Ca3Be2Cu2As4 (P-3m1)

This crystal was built from Ca3Mg2Cu2As4 (P-3m1; itself a constructed crystal) by replacing Mg by Be.

r2SCAN: meta-GGA DFT (our DFT code), gave the structure
PBEsol: plane-wave DFT (our DFT code), relaxed for itself
PET-OMAD-S: machine-learned potential, relaxed for itself
HLE17: meta-GGA DFT (VASP), at the r2SCAN geometry

Computing times, on virtual CPUs of a shared AMD EPYC server
Method | k-points | One run
r2SCAN (our DFT code) | 8×8×2 | 43 s on 1 CPU
PBEsol (our DFT code) | 8×8×2 | 27 s on 1 CPU
HLE17 (VASP) | 8×8×2 | not given
SCAN (GPAW) | 8×8×2 | not given
HSE06 (our DFT code) | 8×8×2 | 39 s on 6 CPUs
PET-OMAD-S | n/a | under 1 s on 1 CPU
One run is the wall time to compute the 11-atom cell from scratch, at fixed geometry with those k-points, plus any analysis of its bands, orbitals and charges, which differs between methods.

HLE17 is the meta-GGA TPSS with its exchange raised by a quarter and its correlation halved, for band gaps. The density of states is a broadened average over interpolated bands, and can be 20% or more from the value at the Fermi level itself.

data_Ca3Be2Cu2As4
_symmetry_space_group_name_H-M 'P-3m1'
_symmetry_Int_Tables_number 164
_cell_length_a 4.057
_cell_length_b 4.057
_cell_length_c 14.719
_cell_angle_alpha 90
_cell_angle_beta 90
_cell_angle_gamma 120
loop_
_atom_site_label
_atom_site_fract_x
_atom_site_fract_y
_atom_site_fract_z
Be1 0.3333 0.6667 0.4434
Ca1 0 0 0
Ca2 0 0 0.2744
Cu1 0.6667 0.3333 0.1383
As1 0.3333 0.6667 0.137
As2 0.6667 0.3333 0.4003

At 0 K, r2SCAN finds no imaginary vibration at the zone centre.

Band gap (eV): r2SCAN gives 0.00, PBEsol gives 0.00, HLE17 gives 0.38
Formation energy (eV/atom): r2SCAN gives −0.842, PBEsol gives −0.716, PET-OMAD-S gives −0.716
Volume per atom (Å³): r2SCAN gives 19.07, PBEsol gives 18.59, PET-OMAD-S gives 18.64
Bulk modulus (GPa): PBEsol gives 73, PET-OMAD-S gives 69
Density of states within 0.4 eV of E_F (states/eV per atom): r2SCAN gives 0.12, PBEsol gives 0.16
Shear modulus (GPa): PBEsol gives 45, PET-OMAD-S gives 44
Debye temperature from elasticity (K): PBEsol gives 391, PET-OMAD-S gives 386

It has no band gap in r2SCAN.